Relaxed crystal structures

CaY2Ag2O5 (R-3m), relaxed in r2SCAN:
{"group": "R-3m", "cell": {"a": 3.513, "c": 41.266}, "sites": [["Ag", "6c", 0, 0, 0.3923], ["Ca", "3a", 0, 0, 0], ["Y", "6c", 0, 0, 0.1302], ["O", "3b", 0, 0, 0.5], ["O", "6c", 0, 0, 0.2201], ["O", "6c", 0, 0, 0.3028]]}

CaY2Ag2O5 (P21/m), relaxed in r2SCAN:
{"group": "P2_1/m", "cell": {"a": 6.069, "b": 3.492, "c": 15.097, "beta": 90.08}, "sites": [["Y", "2e", 0.2494, 0.25, 0.001], ["O", "2e", 0.5849, 0.25, 0.0686], ["Ag", "2e", 0.5823, 0.25, 0.2047], ["O", "2e", 0.5771, 0.25, 0.3411], ["Ca", "2e", 0.9169, 0.25, 0.4038], ["O", "2e", 0.2736, 0.25, 0.4975], ["Y", "2e", 0.584, 0.25, 0.5967], ["O", "2e", 0.9094, 0.25, 0.657], ["Ag", "2e", 0.9149, 0.25, 0.7932], ["O", "2e", 0.9182, 0.25, 0.93]]}

CaY2Ag2O5 (P21/m), relaxed in r2SCAN:
{"group": "P2_1/m", "cell": {"a": 6.035, "b": 3.484, "c": 60.649, "beta": 90}, "sites": [["Y", "2e", 0.25, 0.25, 0], ["O", "2e", 0.5833, 0.25, 0.0174], ["O", "2e", 0.0833, 0.75, 0.0174], ["Ag", "2e", 0.584, 0.25, 0.0513], ["Ag", "2e", 0.0838, 0.75, 0.0513], ["O", "2e", 0.5845, 0.25, 0.0853], ["O", "2e", 0.0844, 0.75, 0.0853], ["Y", "2e", 0.9178, 0.25, 0.1027], ["Y", "2e", 0.4178, 0.75, 0.1027], ["O", "2e", 0.2511, 0.25, 0.12], ["O", "2e", 0.7511, 0.75, 0.12], ["Ag", "2e", 0.2516, 0.25, 0.154], ["Ag", "2e", 0.7513, 0.75, 0.154], ["O", "2e", 0.2518, 0.25, 0.1879], ["O", "2e", 0.7516, 0.75, 0.188], ["Y", "2e", 0.585, 0.25, 0.2053], ["Y", "2e", 0.0851, 0.75, 0.2053], ["O", "2e", 0.9184, 0.25, 0.2227], ["O", "2e", 0.4183, 0.75, 0.2227], ["Ag", "2e", 0.9185, 0.25, 0.2566], ["Ag", "2e", 0.4182, 0.75, 0.2566], ["O", "2e", 0.9184, 0.25, 0.2906], ["O", "2e", 0.4182, 0.75, 0.2906], ["Y", "2e", 0.2514, 0.25, 0.308], ["Y", "2e", 0.7519, 0.75, 0.3079], ["O", "2e", 0.5851, 0.25, 0.3253], ["O", "2e", 0.0848, 0.75, 0.3254], ["Ag", "2e", 0.5768, 0.25, 0.3592], ["Ag", "2e", 0.0933, 0.75, 0.3594], ["O", "2e", 0.5749, 0.25, 0.3932], ["O", "2e", 0.0968, 0.75, 0.3932], ["Ca", "2e", 0.9184, 0.25, 0.4083], ["Y", "2e", 0.4192, 0.75, 0.4089], ["O", "2e", 0.2612, 0.25, 0.4325], ["O", "2e", 0.7393, 0.75, 0.4331], ["Ca", "2e", 0.5857, 0.25, 0.4553], ["Ca", "2e", 0.0809, 0.75, 0.4549], ["O", "2e", 0.9195, 0.25, 0.4773], ["O", "2e", 0.414, 0.75, 0.4778], ["Ca", "2e", 0.2501, 0.25, 0.4999]]}

CaY2Ag2O5 (Immm), relaxed in r2SCAN:
{"group": "Immm", "cell": {"a": 4.683, "b": 3.53, "c": 17.793}, "sites": [["Ca", "2a", 0, 0, 0], ["O", "2b", 0.5, 0, 0], ["Y", "4i", 0.5, 0.5, 0.1014], ["O", "4j", 0, 0.5, 0.0873], ["O", "4j", 0.5, 0, 0.1696], ["Ag", "4j", 0, 0.5, 0.2126]]}

CaY2Ag2O5 (P3m1), relaxed in r2SCAN:
{"group": "P3m1", "cell": {"a": 3.506, "c": 15.122}, "sites": [["Y", "1a", 0, 0, 0], ["O", "1b", "1/3", "2/3", 0.0665], ["Ag", "1b", "1/3", "2/3", 0.2038], ["O", "1b", "1/3", "2/3", 0.3388], ["Ca", "1c", "2/3", "1/3", 0.3929], ["O", "1a", 0, 0, 0.5125], ["Y", "1b", "1/3", "2/3", 0.5904], ["O", "1c", "2/3", "1/3", 0.6563], ["Ag", "1c", "2/3", "1/3", 0.7935], ["O", "1c", "2/3", "1/3", 0.9287]]}

CaY2Ag2O5 (P21/c), relaxed in r2SCAN:
{"group": "P2_1/c", "cell": {"a": 15.115, "b": 6.984, "c": 6.06, "beta": 89.87}, "sites": [["Y", "4e", -0.0002, 0.125, 0.2498], ["O", "4e", 0.0688, 0.1254, 0.5827], ["O", "4e", 0.0699, 0.6247, 0.5829], ["Ag", "4e", 0.2047, 0.1182, 0.5782], ["Ag", "4e", 0.2063, 0.6312, 0.5852], ["O", "4e", 0.34, 0.1145, 0.5741], ["O", "4e", 0.3435, 0.634, 0.5869], ["Ca", "4e", 0.4001, 0.1265, 0.9134], ["Y", "4e", 0.4061, 0.6231, 0.9145], ["O", "4e", 0.5014, 0.1243, 0.267]]}

CaY2Ag2O5 (Pmmn), relaxed in r2SCAN:
{"group": "Pmmn", "origin": 1, "cell": {"a": 3.526, "b": 17.763, "c": 4.684}, "sites": [["Ca", "2a", 0, 0, 0.2862], ["O", "2a", 0, 0, 0.7868], ["Y", "4e", 0.5, 0.1016, 0.7847], ["O", "4e", 0.5, 0.0874, 0.2888], ["O", "4e", 0, 0.1702, 0.7935], ["Ag", "4e", 0.5, 0.213, 0.2788]]}

CaY2Ag2O5 (C2/m), relaxed in r2SCAN:
{"group": "C2/m", "cell": {"a": 60.839, "b": 3.488, "c": 6.044, "beta": 95.65}, "sites": [["Ag", "4i", 0.0514, 0, 0.383], ["Ag", "4i", 0.1543, 0, 0.1434], ["Ag", "4i", 0.346, 0, 0.3383], ["Ag", "4i", 0.4487, 0, 0.1145], ["Ca", "4i", 0.2495, 0, 0.2542], ["Ca", "4i", 0.2969, 0, 0.632], ["Y", "2a", 0, 0, 0], ["Y", "2d", 0, 0.5, 0.5], ["Y", "4i", 0.1026, 0, 0.7685], ["Y", "4i", 0.2039, 0, 0.8679], ["Y", "4i", 0.3971, 0, 0.7316], ["O", "4i", 0.0174, 0, 0.3505], ["O", "4i", 0.0854, 0, 0.4171], ["O", "4i", 0.1202, 0, 0.1181], ["O", "4i", 0.1882, 0, 0.1752], ["O", "4i", 0.2282, 0, 0.5741], ["O", "4i", 0.2727, 0, 0.953], ["O", "4i", 0.312, 0, 0.3039], ["O", "4i", 0.38, 0, 0.3802], ["O", "4i", 0.4147, 0, 0.0811], ["O", "4i", 0.4827, 0, 0.1495]]}
